Relaxed structures: R-3m PdCoO2(01-15) on P-6m2 WC(10-10)

2 cells of PdCoO2(01-15) on 5 of WC(10-10), with [2-1-10] along [0001]; the film is strained by +1.2% and +0.6% in the plane and −1.2% along its normal. The learned potential PET-MAD placed the film on the substrate, for up to three pairs of terminations. DFT then relaxed up to 6 Å on each side of the interface, with the rest of the substrate held and the rest of the film rigid, and the same atoms of each slab alone.

The strained slab of R-3m PdCoO2(01-15) alone (12 Co, 24 O and 12 Pd atoms), relaxed in r2SCAN+rVV10:
48
Lattice="2.8329 0 0 0 14.5245 0 0 0 24" pbc="T T F"
Pd 0.004 1.427 6.568
Pd 1.42 8.689 6.568
O 1.417 4.397 7.27
O 0.001 11.659 7.27
Co 0.001 5.566 7.457
O 1.417 6.848 7.479
Co 1.417 12.829 7.457
O 0.001 14.11 7.479
Pd 1.418 2.797 8.419
Pd 0.001 10.06 8.419
O 0.001 5.829 9.283
O 1.417 13.091 9.283
Co 1.417 7.079 9.373
Co 0.001 14.341 9.373
O 1.418 1.078 9.485
O 0.001 8.34 9.485
Pd 0.001 4.162 10.383
Pd 1.417 11.424 10.383
O 1.418 7.25 11.259
O 0.001 14.512 11.259
Co 1.418 1.242 11.368
Co 0.001 8.504 11.368
O 0.001 2.495 11.477
O 1.417 9.758 11.477
Pd 1.419 5.577 12.367
Pd 0.002 12.84 12.367
O 1.418 1.418 13.248
O 0.002 8.68 13.248
Co 2.832 2.671 13.366
Co 1.416 9.934 13.366
O 1.416 3.912 13.468
O 0 11.174 13.468
Pd 0.002 7.008 14.333
Pd 1.418 14.27 14.333
O 0 2.835 15.259
O 1.417 10.097 15.259
Co 1.415 4.089 15.37
O 0.001 5.334 15.425
Co 2.832 11.351 15.37
O 1.417 12.597 15.425
Pd 0 1.102 16.299
Pd 1.417 8.364 16.299
O 1.414 4.374 17.217
Co 2.829 5.609 17.228
O 2.83 11.636 17.217
Co 1.412 12.871 17.228
O 1.414 6.776 17.43
O 2.83 14.038 17.43

The interface (25 C, 12 Co, 24 O, 12 Pd and 25 W atoms), relaxed in r2SCAN+rVV10:
98
Lattice="2.8329 0 0 0 14.5245 0 0 0 38.4" pbc="T T F"
W 2.83 0 7.668
W 2.83 2.905 7.668
W 2.83 5.809 7.668
W 2.83 8.714 7.668
W 2.83 11.619 7.668
C 1.413 1.452 8.395
C 1.413 4.357 8.395
C 1.413 7.262 8.395
C 1.413 10.167 8.395
C 1.413 13.072 8.395
W 2.831 1.452 10.099
W 2.831 4.357 10.099
W 2.831 7.262 10.099
W 2.831 10.167 10.099
W 2.831 13.072 10.099
C 1.411 0 10.955
C 1.411 2.905 10.955
C 1.411 5.81 10.955
C 1.411 8.715 10.955
C 1.411 11.62 10.955
W 0 0 12.63
W 0 2.905 12.63
W 0 5.81 12.63
W 0 8.715 12.63
W 0 11.62 12.63
C 1.416 1.452 13.468
C 1.416 4.357 13.468
C 1.416 7.262 13.468
C 1.416 10.167 13.468
C 1.416 13.072 13.468
W 0 1.462 15.132
W 0 13.068 15.126
W 0 4.345 15.152
W 0 7.264 15.161
W 0 10.172 15.151
C 1.417 0.001 15.942
C 1.416 2.896 15.992
C 1.416 5.793 16.002
C 1.416 8.732 16.019
C 1.416 11.622 15.975
W 0 0.001 17.583
W 0 2.912 17.697
W 0 5.793 17.698
W 0 8.743 17.73
W 0 11.594 17.655
C 1.417 7.273 18.238
C 1.416 4.274 18.323
C 1.417 10.247 18.36
C 1.417 13.087 18.417
C 1.417 1.428 18.532
O 1.417 1.166 19.947
O 0 5.966 19.87
O 1.417 13.176 19.851
Co 0 14.418 20.044
Co 1.417 7.19 20.067
O 0 8.442 20.104
Pd 0 4.309 20.944
Pd 1.417 11.447 20.922
O 0.001 0.144 21.975
Co 1.417 1.393 22.025
O 1.417 7.372 21.99
Co 0 8.615 22.006
O 0.001 2.644 22.085
O 1.417 9.855 22.093
Pd 1.417 5.696 23.019
Pd 0.001 12.969 23.012
O 1.417 1.529 23.866
O 0.001 8.786 23.884
Co 0 2.783 23.978
Co 1.417 10.036 23.98
O 1.417 4.021 24.092
O 0 11.286 24.084
Pd 0.002 7.103 24.973
Pd 1.418 14.366 24.973
O 0.001 2.942 25.863
O 1.417 10.204 25.863
Co 1.415 4.194 25.968
Co 2.832 11.457 25.968
O 2.832 5.444 26.084
O 1.416 12.706 26.084
Pd 0.001 1.272 26.953
Pd 1.417 8.534 26.953
O 1.416 4.36 27.849
O 2.832 11.622 27.849
Co 2.83 5.614 27.966
Co 1.414 12.877 27.966
O 1.415 6.87 28.065
O 2.832 14.133 28.065
Pd 1.415 2.637 28.916
Pd 2.831 9.899 28.916
O 2.83 5.844 29.86
Co 1.412 7.129 29.895
O 1.414 13.107 29.86
Co 2.829 14.391 29.895
O 1.412 1.037 30.084
O 2.829 8.299 30.084
Pd 0.003 4.024 30.766
Pd 1.419 11.286 30.766

The strained slab of R-3m PdCoO2(01-15) alone (12 Co, 24 O and 12 Pd atoms), relaxed in r2SCAN+rVV10:
48
Lattice="2.8329 0 0 0 14.5245 0 0 0 24" pbc="T T F"
O 0.004 5.89 6.582
O 1.42 13.152 6.582
O 1.42 1.047 6.787
Co 1.42 7.064 6.77
O 0.004 8.309 6.787
Co 0.003 14.326 6.77
Pd 0.004 4.291 7.7
Pd 1.42 11.554 7.7
O 0.004 0.045 8.582
Co 1.42 1.298 8.64
O 1.42 7.307 8.582
Co 0.004 8.56 8.64
O 0.004 2.558 8.753
O 1.42 9.821 8.753
Pd 1.421 5.644 9.665
Pd 0.004 12.906 9.665
O 1.421 1.474 10.542
O 0.004 8.736 10.542
Co 0.004 2.72 10.634
Co 1.42 9.983 10.634
O 1.42 3.979 10.752
O 0.004 11.241 10.752
Pd 0.005 7.065 11.637
Pd 1.422 14.328 11.637
O 0.005 2.903 12.527
O 1.421 10.166 12.527
Co 1.419 4.156 12.632
Co 0.002 11.418 12.632
O 0.003 5.405 12.748
O 1.42 12.668 12.748
Pd 0.005 1.234 13.617
Pd 1.421 8.496 13.617
O 1.419 4.322 14.513
O 0.003 11.584 14.513
Co 0.001 5.576 14.631
Co 1.418 12.839 14.631
O 1.419 6.832 14.729
O 0.003 14.095 14.729
Pd 1.418 2.599 15.58
Pd 0.002 9.861 15.58
O 0.001 5.806 16.524
O 1.418 13.069 16.524
Co 1.416 7.091 16.56
Co 2.833 14.353 16.56
O 1.416 0.999 16.749
O 2.832 8.261 16.749
Pd 0.006 3.986 17.431
Pd 1.423 11.248 17.431
